Relaxed structures from a DFT study of an adlayer of Cp on Ru(0001)

They can include metastable forms and reference structures, such as a clean host or a free molecule. Learned potentials proposed many of the starting structures, and made any amorphous part.

A slab (C5H5Ru100), relaxed in rev-vdW-DF2 with the first 50 atoms held:
110
Lattice="13.5531 0 0 -6.7765 11.7373 0 0 0 25" pbc="T T F"
Ru 0 1.565 6
Ru 2.711 1.565 6
Ru 5.421 1.565 6
Ru 8.132 1.565 6
Ru 10.842 1.565 6
Ru -1.355 3.912 6
Ru 1.355 3.912 6
Ru 4.066 3.912 6
Ru 6.777 3.912 6
Ru 9.487 3.912 6
Ru -2.711 6.26 6
Ru 0 6.26 6
Ru 2.711 6.26 6
Ru 5.421 6.26 6
Ru 8.132 6.26 6
Ru -4.066 8.607 6
Ru -1.355 8.607 6
Ru 1.355 8.607 6
Ru 4.066 8.607 6
Ru 6.776 8.607 6
Ru -5.421 10.955 6
Ru -2.711 10.955 6
Ru 0 10.955 6
Ru 2.711 10.955 6
Ru 5.421 10.955 6
Ru 1.355 0.782 8.138
Ru 4.066 0.782 8.138
Ru 6.777 0.782 8.138
Ru 9.487 0.782 8.138
Ru 12.198 0.782 8.138
Ru 0 3.13 8.138
Ru 2.711 3.13 8.138
Ru 5.421 3.13 8.138
Ru 8.132 3.13 8.138
Ru 10.843 3.13 8.138
Ru -1.355 5.477 8.138
Ru 1.355 5.477 8.138
Ru 4.066 5.477 8.138
Ru 6.777 5.477 8.138
Ru 9.487 5.477 8.138
Ru -2.711 7.825 8.138
Ru 0 7.825 8.138
Ru 2.711 7.825 8.138
Ru 5.421 7.825 8.138
Ru 8.132 7.825 8.138
Ru -4.066 10.172 8.138
Ru -1.355 10.172 8.138
Ru 1.355 10.172 8.138
Ru 4.066 10.172 8.138
Ru 6.777 10.172 8.138
Ru -0.005 1.563 10.275
Ru 2.711 1.565 10.284
Ru 5.42 1.566 10.274
Ru 8.126 1.568 10.285
Ru 10.835 1.572 10.267
Ru -1.359 3.915 10.268
Ru 1.354 3.914 10.279
Ru 4.066 3.912 10.275
Ru 6.775 3.913 10.275
Ru 9.487 3.916 10.278
Ru -2.708 6.261 10.275
Ru -0.002 6.262 10.276
Ru 2.708 6.259 10.279
Ru 5.421 6.258 10.284
Ru 8.133 6.261 10.278
Ru -4.068 8.608 10.268
Ru -1.355 8.605 10.275
Ru 1.35 8.608 10.268
Ru 4.066 8.609 10.274
Ru 6.781 8.604 10.266
Ru -5.422 10.951 10.272
Ru -2.711 10.954 10.279
Ru -0.004 10.954 10.279
Ru 2.704 10.959 10.27
Ru 5.423 10.957 10.26
Ru 1.396 0.798 12.325
Ru 4.067 0.779 12.343
Ru 6.778 0.779 12.341
Ru 9.444 0.816 12.338
Ru 0.003 3.149 12.333
Ru 2.709 3.132 12.341
Ru 5.421 3.13 12.341
Ru 8.136 3.132 12.343
Ru 10.838 3.161 12.337
Ru -1.353 5.476 12.343
Ru 1.356 5.477 12.342
Ru 4.063 5.48 12.341
Ru 6.781 5.479 12.344
Ru 9.488 5.478 12.34
Ru -2.713 7.827 12.342
Ru 0.004 7.826 12.344
Ru 2.692 7.806 12.332
Ru 5.436 7.78 12.331
Ru 8.155 7.81 12.337
Ru -4.047 10.164 12.337
Ru -1.356 10.171 12.342
Ru 1.324 10.165 12.335
Ru 4.051 10.156 12.346
Ru 12.21 0.798 12.379
Ru 6.786 10.169 12.418
C 12.541 0.397 14.517
C 5.787 9.78 14.526
C 4.385 10.211 14.48
C 4.401 11.666 14.462
C 6.63 10.938 14.552
H 10.317 0.538 14.758
H 6.092 8.796 14.887
H -0.729 1.34 14.986
H 3.586 9.646 14.963
H -5.92 10.948 14.978

A slab (C5H5Ru100), relaxed in rev-vdW-DF2 with the first 50 atoms held:
110
Lattice="13.5531 0 0 -6.7765 11.7373 0 0 0 25" pbc="T T F"
Ru 0 1.565 6
Ru 2.711 1.565 6
Ru 5.421 1.565 6
Ru 8.132 1.565 6
Ru 10.842 1.565 6
Ru -1.355 3.912 6
Ru 1.355 3.912 6
Ru 4.066 3.912 6
Ru 6.777 3.912 6
Ru 9.487 3.912 6
Ru -2.711 6.26 6
Ru 0 6.26 6
Ru 2.711 6.26 6
Ru 5.421 6.26 6
Ru 8.132 6.26 6
Ru -4.066 8.607 6
Ru -1.355 8.607 6
Ru 1.355 8.607 6
Ru 4.066 8.607 6
Ru 6.776 8.607 6
Ru -5.421 10.955 6
Ru -2.711 10.955 6
Ru 0 10.955 6
Ru 2.711 10.955 6
Ru 5.421 10.955 6
Ru 1.355 0.782 8.138
Ru 4.066 0.782 8.138
Ru 6.777 0.782 8.138
Ru 9.487 0.782 8.138
Ru 12.198 0.782 8.138
Ru 0 3.13 8.138
Ru 2.711 3.13 8.138
Ru 5.421 3.13 8.138
Ru 8.132 3.13 8.138
Ru 10.843 3.13 8.138
Ru -1.355 5.477 8.138
Ru 1.355 5.477 8.138
Ru 4.066 5.477 8.138
Ru 6.777 5.477 8.138
Ru 9.487 5.477 8.138
Ru -2.711 7.825 8.138
Ru 0 7.825 8.138
Ru 2.711 7.825 8.138
Ru 5.421 7.825 8.138
Ru 8.132 7.825 8.138
Ru -4.066 10.172 8.138
Ru -1.355 10.172 8.138
Ru 1.355 10.172 8.138
Ru 4.066 10.172 8.138
Ru 6.777 10.172 8.138
Ru 0.006 10.951 10.25
Ru -0.005 1.565 10.278
Ru 2.707 1.567 10.278
Ru 5.421 1.566 10.267
Ru 8.132 1.568 10.273
Ru 10.844 1.565 10.278
Ru -1.358 3.914 10.271
Ru 1.352 3.917 10.278
Ru 4.063 3.914 10.276
Ru 6.773 3.915 10.278
Ru 9.486 3.917 10.279
Ru -2.715 6.258 10.279
Ru 0 6.258 10.278
Ru 2.709 6.262 10.273
Ru 5.42 6.267 10.274
Ru 8.13 6.261 10.276
Ru -4.07 8.609 10.278
Ru -1.358 8.606 10.273
Ru 1.356 8.605 10.274
Ru 4.068 8.606 10.274
Ru 6.77 8.605 10.274
Ru -5.425 10.957 10.276
Ru -2.712 10.954 10.267
Ru 2.713 10.955 10.274
Ru 5.419 10.955 10.273
Ru 1.323 0.793 12.332
Ru 9.512 0.79 12.333
Ru 12.196 0.778 12.344
Ru -0.004 3.132 12.34
Ru 8.149 3.15 12.333
Ru 10.841 3.131 12.34
Ru 2.685 3.152 12.332
Ru 5.414 3.165 12.331
Ru -1.357 5.478 12.34
Ru 1.358 5.481 12.344
Ru 4.067 5.479 12.341
Ru 6.774 5.479 12.342
Ru 9.479 5.482 12.345
Ru -2.72 7.8 12.333
Ru 0.006 7.799 12.333
Ru 2.706 7.827 12.341
Ru 5.418 7.826 12.344
Ru 8.129 7.825 12.342
Ru -4.101 10.161 12.331
Ru 1.393 10.151 12.337
Ru 4.062 10.175 12.341
Ru 6.776 10.171 12.34
Ru 4.043 0.796 12.423
Ru 6.783 0.792 12.369
Ru -1.36 10.162 12.367
C 6.299 0.86 14.492
C 4.852 1.148 14.53
C -1.657 10.54 14.491
C -0.344 11.153 14.458
C -2.637 11.642 14.529
H 0.566 10.629 14.766
H 4.448 2.077 14.935
H -3.644 11.52 14.932
H 7.032 1.499 14.987
H -1.839 9.583 14.984

A slab (C5H5Ru100), relaxed in rev-vdW-DF2 with the first 50 atoms held:
110
Lattice="13.5531 0 0 -6.7765 11.7373 0 0 0 25" pbc="T T F"
Ru 0 1.565 6
Ru 2.711 1.565 6
Ru 5.421 1.565 6
Ru 8.132 1.565 6
Ru 10.842 1.565 6
Ru -1.355 3.912 6
Ru 1.355 3.912 6
Ru 4.066 3.912 6
Ru 6.777 3.912 6
Ru 9.487 3.912 6
Ru -2.711 6.26 6
Ru 0 6.26 6
Ru 2.711 6.26 6
Ru 5.421 6.26 6
Ru 8.132 6.26 6
Ru -4.066 8.607 6
Ru -1.355 8.607 6
Ru 1.355 8.607 6
Ru 4.066 8.607 6
Ru 6.776 8.607 6
Ru -5.421 10.955 6
Ru -2.711 10.955 6
Ru 0 10.955 6
Ru 2.711 10.955 6
Ru 5.421 10.955 6
Ru 1.355 0.782 8.138
Ru 4.066 0.782 8.138
Ru 6.777 0.782 8.138
Ru 9.487 0.782 8.138
Ru 12.198 0.782 8.138
Ru 0 3.13 8.138
Ru 2.711 3.13 8.138
Ru 5.421 3.13 8.138
Ru 8.132 3.13 8.138
Ru 10.843 3.13 8.138
Ru -1.355 5.477 8.138
Ru 1.355 5.477 8.138
Ru 4.066 5.477 8.138
Ru 6.777 5.477 8.138
Ru 9.487 5.477 8.138
Ru -2.711 7.825 8.138
Ru 0 7.825 8.138
Ru 2.711 7.825 8.138
Ru 5.421 7.825 8.138
Ru 8.132 7.825 8.138
Ru -4.066 10.172 8.138
Ru -1.355 10.172 8.138
Ru 1.355 10.172 8.138
Ru 4.066 10.172 8.138
Ru 6.777 10.172 8.138
Ru 0 1.564 10.273
Ru 2.713 1.566 10.284
Ru 5.42 1.566 10.275
Ru 8.126 1.568 10.285
Ru 10.836 1.567 10.271
Ru -1.358 3.917 10.267
Ru 1.355 3.916 10.279
Ru 4.066 3.912 10.275
Ru 6.775 3.913 10.274
Ru 9.485 3.916 10.279
Ru -2.709 6.261 10.275
Ru -0.002 6.26 10.276
Ru 2.709 6.26 10.279
Ru 5.421 6.259 10.284
Ru 8.132 6.261 10.279
Ru -4.067 8.609 10.268
Ru -1.356 8.605 10.275
Ru 1.352 8.609 10.269
Ru 4.064 8.612 10.275
Ru 6.779 8.611 10.273
Ru -5.415 10.954 10.265
Ru -2.71 10.954 10.278
Ru -0.003 10.953 10.278
Ru 2.701 10.957 10.266
Ru 5.42 10.951 10.26
Ru 1.403 0.792 12.333
Ru 4.067 0.778 12.344
Ru 6.776 0.778 12.343
Ru 9.436 0.8 12.337
Ru 12.201 0.804 12.342
Ru 2.706 3.131 12.341
Ru 5.422 3.13 12.341
Ru 8.135 3.131 12.341
Ru 0.007 3.157 12.332
Ru 10.833 3.159 12.334
Ru -1.354 5.473 12.344
Ru 1.356 5.478 12.342
Ru 4.063 5.478 12.342
Ru 6.78 5.478 12.343
Ru 9.488 5.478 12.342
Ru -2.714 7.825 12.342
Ru 0.002 7.824 12.343
Ru 2.695 7.814 12.334
Ru 5.426 7.782 12.325
Ru 8.147 7.813 12.336
Ru -4.04 10.159 12.337
Ru -1.355 10.171 12.34
Ru 1.327 10.16 12.337
Ru 4.059 10.156 12.389
Ru 6.784 10.165 12.412
C 12.271 0.494 14.476
C 6.096 9.948 14.549
C 4.621 10.034 14.528
C 6.613 11.286 14.513
C 4.277 11.432 14.476
H 10.08 0.09 14.78
H -5.941 11.562 14.857
H 12.322 1.472 14.96
H 6.631 9.106 14.986
H 3.982 9.281 14.99

A slab (C10H10Ru100), relaxed in rev-vdW-DF2 with the first 50 atoms held:
120
Lattice="13.5531 0 0 -6.7765 11.7373 0 0 0 25" pbc="T T F"
Ru 0 1.565 6
Ru 2.711 1.565 6
Ru 5.421 1.565 6
Ru 8.132 1.565 6
Ru 10.842 1.565 6
Ru -1.355 3.912 6
Ru 1.355 3.912 6
Ru 4.066 3.912 6
Ru 6.777 3.912 6
Ru 9.487 3.912 6
Ru -2.711 6.26 6
Ru 0 6.26 6
Ru 2.711 6.26 6
Ru 5.421 6.26 6
Ru 8.132 6.26 6
Ru -4.066 8.607 6
Ru -1.355 8.607 6
Ru 1.355 8.607 6
Ru 4.066 8.607 6
Ru 6.776 8.607 6
Ru -5.421 10.955 6
Ru -2.711 10.955 6
Ru 0 10.955 6
Ru 2.711 10.955 6
Ru 5.421 10.955 6
Ru 1.355 0.782 8.138
Ru 4.066 0.782 8.138
Ru 6.777 0.782 8.138
Ru 9.487 0.782 8.138
Ru 12.198 0.782 8.138
Ru 0 3.13 8.138
Ru 2.711 3.13 8.138
Ru 5.421 3.13 8.138
Ru 8.132 3.13 8.138
Ru 10.843 3.13 8.138
Ru -1.355 5.477 8.138
Ru 1.355 5.477 8.138
Ru 4.066 5.477 8.138
Ru 6.777 5.477 8.138
Ru 9.487 5.477 8.138
Ru -2.711 7.825 8.138
Ru 0 7.825 8.138
Ru 2.711 7.825 8.138
Ru 5.421 7.825 8.138
Ru 8.132 7.825 8.138
Ru -4.066 10.172 8.138
Ru -1.355 10.172 8.138
Ru 1.355 10.172 8.138
Ru 4.066 10.172 8.138
Ru 6.777 10.172 8.138
Ru -0.006 1.566 10.277
Ru 2.707 1.566 10.283
Ru 5.421 1.562 10.285
Ru 8.134 1.567 10.283
Ru 10.849 1.566 10.277
Ru -1.355 3.913 10.271
Ru 1.351 3.916 10.272
Ru 4.066 3.919 10.277
Ru 6.78 3.914 10.272
Ru 9.484 3.916 10.273
Ru -2.712 6.256 10.282
Ru 0 6.256 10.282
Ru 2.703 6.265 10.265
Ru 5.423 6.262 10.26
Ru 8.135 6.258 10.267
Ru -4.066 8.609 10.285
Ru -1.356 8.602 10.266
Ru 1.352 8.611 10.286
Ru 4.063 8.611 10.267
Ru 6.771 8.604 10.272
Ru -5.426 10.959 10.277
Ru -2.714 10.954 10.253
Ru 0.004 10.953 10.254
Ru 2.714 10.961 10.278
Ru 5.419 10.958 10.264
Ru 1.324 0.794 12.335
Ru 9.523 0.793 12.334
Ru 12.201 0.774 12.346
Ru 0.002 3.132 12.342
Ru 2.671 3.139 12.322
Ru 5.428 3.123 12.314
Ru 8.175 3.14 12.328
Ru 10.842 3.134 12.34
Ru -1.355 5.478 12.34
Ru 1.329 5.47 12.34
Ru 9.508 5.472 12.341
Ru -2.715 7.802 12.335
Ru 0.009 7.802 12.333
Ru 2.662 7.847 12.338
Ru 8.177 7.835 12.327
Ru -4.1 10.161 12.331
Ru -1.356 10.165 12.348
Ru 1.391 10.16 12.333
Ru 4.059 10.204 12.335
Ru 6.785 10.194 12.331
Ru 4.049 0.798 12.414
Ru 6.799 0.797 12.41
Ru 4.056 5.466 12.371
Ru 6.787 5.474 12.43
Ru 5.431 7.845 12.355
C 4.701 1.139 14.52
C 6.183 1.128 14.52
C 5.985 5.166 14.546
C 4.525 5.393 14.503
C 6.64 6.442 14.534
C 4.327 6.826 14.45
C 5.615 7.498 14.484
C -1.351 10.618 14.467
C -2.519 11.507 14.491
C -0.172 11.49 14.487
H 3.393 7.313 14.746
H 0.805 11.151 14.842
H 7.644 6.612 14.923
H -3.496 11.182 14.853
H 4.117 1.941 14.975
H 6.781 1.916 14.98
H 6.43 4.27 14.979
H 3.811 4.728 14.991
H 5.753 8.464 14.973
H -1.357 9.664 15

A slab (C10H10Ru100), relaxed in rev-vdW-DF2 with the first 50 atoms held:
120
Lattice="13.5531 0 0 -6.7765 11.7373 0 0 0 25" pbc="T T F"
Ru 0 1.565 6
Ru 2.711 1.565 6
Ru 5.421 1.565 6
Ru 8.132 1.565 6
Ru 10.842 1.565 6
Ru -1.355 3.912 6
Ru 1.355 3.912 6
Ru 4.066 3.912 6
Ru 6.777 3.912 6
Ru 9.487 3.912 6
Ru -2.711 6.26 6
Ru 0 6.26 6
Ru 2.711 6.26 6
Ru 5.421 6.26 6
Ru 8.132 6.26 6
Ru -4.066 8.607 6
Ru -1.355 8.607 6
Ru 1.355 8.607 6
Ru 4.066 8.607 6
Ru 6.776 8.607 6
Ru -5.421 10.955 6
Ru -2.711 10.955 6
Ru 0 10.955 6
Ru 2.711 10.955 6
Ru 5.421 10.955 6
Ru 1.355 0.782 8.138
Ru 4.066 0.782 8.138
Ru 6.777 0.782 8.138
Ru 9.487 0.782 8.138
Ru 12.198 0.782 8.138
Ru 0 3.13 8.138
Ru 2.711 3.13 8.138
Ru 5.421 3.13 8.138
Ru 8.132 3.13 8.138
Ru 10.843 3.13 8.138
Ru -1.355 5.477 8.138
Ru 1.355 5.477 8.138
Ru 4.066 5.477 8.138
Ru 6.777 5.477 8.138
Ru 9.487 5.477 8.138
Ru -2.711 7.825 8.138
Ru 0 7.825 8.138
Ru 2.711 7.825 8.138
Ru 5.421 7.825 8.138
Ru 8.132 7.825 8.138
Ru -4.066 10.172 8.138
Ru -1.355 10.172 8.138
Ru 1.355 10.172 8.138
Ru 4.066 10.172 8.138
Ru 6.777 10.172 8.138
Ru 2.706 10.951 10.244
Ru 0 1.565 10.281
Ru 2.711 1.559 10.271
Ru 5.412 1.568 10.261
Ru 8.133 1.572 10.269
Ru 10.847 1.568 10.263
Ru -1.355 3.915 10.275
Ru 1.355 3.917 10.285
Ru 4.07 3.913 10.271
Ru 6.782 3.921 10.271
Ru 9.492 3.918 10.287
Ru -2.71 6.266 10.273
Ru -0.001 6.262 10.271
Ru 2.709 6.262 10.281
Ru 5.426 6.261 10.272
Ru 8.132 6.264 10.278
Ru -4.062 8.607 10.277
Ru -1.359 8.604 10.284
Ru 1.355 8.603 10.274
Ru 4.066 8.607 10.274
Ru 6.776 8.609 10.277
Ru -5.419 10.957 10.27
Ru -2.713 10.951 10.266
Ru -0.005 10.955 10.277
Ru 5.419 10.953 10.269
Ru 1.368 0.782 12.329
Ru 6.772 0.773 12.336
Ru 9.503 0.793 12.349
Ru 0.024 3.148 12.334
Ru 2.673 3.147 12.321
Ru 8.158 3.181 12.331
Ru 10.841 3.165 12.332
Ru -1.354 5.477 12.339
Ru 1.353 5.482 12.342
Ru 4.062 5.497 12.331
Ru 6.786 5.514 12.341
Ru 9.486 5.482 12.343
Ru -2.711 7.826 12.346
Ru 0.01 7.829 12.341
Ru 2.705 7.798 12.335
Ru 5.428 7.796 12.333
Ru 8.136 7.826 12.34
Ru -1.362 10.128 12.327
Ru 1.335 10.134 12.329
Ru -4.085 10.161 12.337
Ru 6.811 10.161 12.328
Ru 4.056 0.775 12.428
Ru 12.226 0.792 12.424
Ru 5.411 3.148 12.377
Ru 4.067 10.159 12.382
C 6.415 2.294 14.447
C 4.991 0.431 14.527
C 6.406 0.835 14.462
C 9.958 0.766 14.468
C 11.384 1.133 14.522
C 5.061 2.786 14.515
C 4.475 10.515 14.503
C 3.132 11.046 14.452
C 5.392 11.672 14.535
C 4.176 1.607 14.556
H 7.282 2.895 14.742
H 2.256 10.469 14.765
H 11.731 2.091 14.912
H -2.104 11.195 14.905
H 6.401 11.61 14.944
H 7.177 0.26 14.978
H 9.207 1.36 14.993
H 3.168 1.641 14.97
H 4.795 3.737 14.978
H 4.716 9.563 14.976

A slab (C10H10Ru100), relaxed in rev-vdW-DF2 with the first 50 atoms held:
120
Lattice="13.5531 0 0 -6.7765 11.7373 0 0 0 25" pbc="T T F"
Ru 0 1.565 6
Ru 2.711 1.565 6
Ru 5.421 1.565 6
Ru 8.132 1.565 6
Ru 10.842 1.565 6
Ru -1.355 3.912 6
Ru 1.355 3.912 6
Ru 4.066 3.912 6
Ru 6.777 3.912 6
Ru 9.487 3.912 6
Ru -2.711 6.26 6
Ru 0 6.26 6
Ru 2.711 6.26 6
Ru 5.421 6.26 6
Ru 8.132 6.26 6
Ru -4.066 8.607 6
Ru -1.355 8.607 6
Ru 1.355 8.607 6
Ru 4.066 8.607 6
Ru 6.776 8.607 6
Ru -5.421 10.955 6
Ru -2.711 10.955 6
Ru 0 10.955 6
Ru 2.711 10.955 6
Ru 5.421 10.955 6
Ru 1.355 0.782 8.138
Ru 4.066 0.782 8.138
Ru 6.777 0.782 8.138
Ru 9.487 0.782 8.138
Ru 12.198 0.782 8.138
Ru 0 3.13 8.138
Ru 2.711 3.13 8.138
Ru 5.421 3.13 8.138
Ru 8.132 3.13 8.138
Ru 10.843 3.13 8.138
Ru -1.355 5.477 8.138
Ru 1.355 5.477 8.138
Ru 4.066 5.477 8.138
Ru 6.777 5.477 8.138
Ru 9.487 5.477 8.138
Ru -2.711 7.825 8.138
Ru 0 7.825 8.138
Ru 2.711 7.825 8.138
Ru 5.421 7.825 8.138
Ru 8.132 7.825 8.138
Ru -4.066 10.172 8.138
Ru -1.355 10.172 8.138
Ru 1.355 10.172 8.138
Ru 4.066 10.172 8.138
Ru 6.777 10.172 8.138
Ru 2.72 6.254 10.246
Ru 0 1.559 10.274
Ru 2.712 1.562 10.28
Ru 5.418 1.565 10.276
Ru 8.124 1.574 10.266
Ru 10.841 1.565 10.261
Ru -1.362 3.911 10.278
Ru 1.355 3.91 10.285
Ru 4.066 3.909 10.273
Ru 6.773 3.914 10.283
Ru 9.475 3.915 10.266
Ru -2.716 6.263 10.268
Ru -0.001 6.261 10.272
Ru 5.423 6.26 10.274
Ru 8.13 6.261 10.277
Ru -4.068 8.608 10.277
Ru -1.36 8.61 10.276
Ru 1.353 8.606 10.27
Ru 4.067 8.607 10.284
Ru 6.779 8.607 10.28
Ru -5.425 10.956 10.263
Ru -2.713 10.955 10.277
Ru -0.006 10.957 10.268
Ru 2.707 10.96 10.279
Ru 5.426 10.956 10.272
Ru 1.376 0.771 12.336
Ru 4.07 0.783 12.343
Ru 6.749 0.771 12.335
Ru 0.034 3.11 12.319
Ru 2.719 3.098 12.336
Ru 5.419 3.127 12.342
Ru 8.085 3.157 12.341
Ru -1.387 5.493 12.323
Ru 4.102 5.455 12.335
Ru 6.777 5.479 12.342
Ru 9.481 5.505 12.335
Ru -2.74 7.832 12.331
Ru 5.449 7.831 12.337
Ru 8.131 7.819 12.343
Ru 4.097 10.149 12.32
Ru -4.072 10.175 12.34
Ru -1.377 10.193 12.332
Ru 1.326 10.191 12.324
Ru 6.796 10.158 12.336
Ru 9.475 0.766 12.364
Ru 12.205 0.775 12.429
Ru 10.851 3.145 12.368
Ru 1.354 5.466 12.371
Ru -0.03 7.839 12.427
Ru 2.715 7.823 12.362
C 9.792 2.181 14.448
C 2.305 6.404 14.442
C 11.345 0.424 14.541
C 9.905 0.735 14.492
C 12.078 1.655 14.546
C 11.116 2.773 14.495
C 0.97 5.838 14.486
C 0.027 6.975 14.525
C 2.223 7.857 14.48
C 0.786 8.194 14.522
H 8.887 2.72 14.747
H 3.194 5.852 14.762
H -0.977 6.895 14.943
H 0.413 9.134 14.932
H 4.958 11.224 14.94
H 9.157 0.115 14.989
H -0.468 1.757 14.953
H 11.304 3.725 14.995
H 0.762 4.892 14.989
H 2.973 8.453 15.003

A slab (C10H10Ru100), relaxed in rev-vdW-DF2 with the first 50 atoms held:
120
Lattice="13.5531 0 0 -6.7765 11.7373 0 0 0 25" pbc="T T F"
Ru 0 1.565 6
Ru 2.711 1.565 6
Ru 5.421 1.565 6
Ru 8.132 1.565 6
Ru 10.842 1.565 6
Ru -1.355 3.912 6
Ru 1.355 3.912 6
Ru 4.066 3.912 6
Ru 6.777 3.912 6
Ru 9.487 3.912 6
Ru -2.711 6.26 6
Ru 0 6.26 6
Ru 2.711 6.26 6
Ru 5.421 6.26 6
Ru 8.132 6.26 6
Ru -4.066 8.607 6
Ru -1.355 8.607 6
Ru 1.355 8.607 6
Ru 4.066 8.607 6
Ru 6.776 8.607 6
Ru -5.421 10.955 6
Ru -2.711 10.955 6
Ru 0 10.955 6
Ru 2.711 10.955 6
Ru 5.421 10.955 6
Ru 1.355 0.782 8.138
Ru 4.066 0.782 8.138
Ru 6.777 0.782 8.138
Ru 9.487 0.782 8.138
Ru 12.198 0.782 8.138
Ru 0 3.13 8.138
Ru 2.711 3.13 8.138
Ru 5.421 3.13 8.138
Ru 8.132 3.13 8.138
Ru 10.843 3.13 8.138
Ru -1.355 5.477 8.138
Ru 1.355 5.477 8.138
Ru 4.066 5.477 8.138
Ru 6.777 5.477 8.138
Ru 9.487 5.477 8.138
Ru -2.711 7.825 8.138
Ru 0 7.825 8.138
Ru 2.711 7.825 8.138
Ru 5.421 7.825 8.138
Ru 8.132 7.825 8.138
Ru -4.066 10.172 8.138
Ru -1.355 10.172 8.138
Ru 1.355 10.172 8.138
Ru 4.066 10.172 8.138
Ru 6.777 10.172 8.138
Ru 0.003 1.56 10.267
Ru 2.715 1.564 10.277
Ru 5.42 1.567 10.263
Ru 8.121 1.565 10.272
Ru 10.847 1.566 10.263
Ru -1.36 3.911 10.275
Ru 1.354 3.916 10.291
Ru 4.062 3.921 10.263
Ru 6.769 3.917 10.285
Ru 9.481 3.918 10.277
Ru -2.712 6.263 10.266
Ru -0.001 6.263 10.279
Ru 2.713 6.264 10.276
Ru 5.419 6.26 10.268
Ru 8.13 6.264 10.281
Ru -4.066 8.606 10.278
Ru -1.355 8.606 10.285
Ru 1.355 8.605 10.28
Ru 4.068 8.608 10.284
Ru 6.776 8.61 10.278
Ru -2.708 10.945 10.268
Ru -0.003 10.95 10.262
Ru -5.425 10.953 10.258
Ru 2.713 10.959 10.273
Ru 5.426 10.952 10.266
Ru 1.355 0.764 12.323
Ru 0.04 3.139 12.323
Ru 2.684 3.162 12.331
Ru 8.126 3.185 12.321
Ru -1.35 5.499 12.332
Ru 1.356 5.484 12.341
Ru 4.066 5.505 12.336
Ru 6.782 5.499 12.338
Ru 9.482 5.511 12.338
Ru -2.71 7.827 12.345
Ru 0.006 7.829 12.345
Ru 2.707 7.83 12.341
Ru 5.426 7.825 12.345
Ru 8.134 7.823 12.34
Ru -1.353 10.124 12.343
Ru 1.363 10.143 12.331
Ru 4.08 10.131 12.326
Ru -4.095 10.152 12.332
Ru 6.8 10.162 12.337
Ru 4.04 0.769 12.355
Ru 6.779 0.79 12.372
Ru 9.501 0.76 12.355
Ru 12.218 0.774 12.423
Ru 5.42 3.142 12.42
Ru 10.857 3.146 12.373
C 5.307 0.33 14.451
C 11.41 0.448 14.54
C 9.97 0.753 14.479
C 4.098 1.122 14.493
C 6.464 1.207 14.488
C 12.137 1.681 14.548
C 9.855 2.204 14.452
C 4.51 2.53 14.528
C 5.943 2.591 14.542
C 11.175 2.795 14.506
H -1.433 11.013 14.746
H 8.954 2.746 14.752
H 3.169 0.767 14.941
H -0.404 1.79 14.939
H 3.864 3.329 14.893
H 5.02 11.246 14.935
H 9.242 0.112 14.98
H 7.366 0.916 15.029
H 6.498 3.42 14.982
H 11.372 3.758 14.978
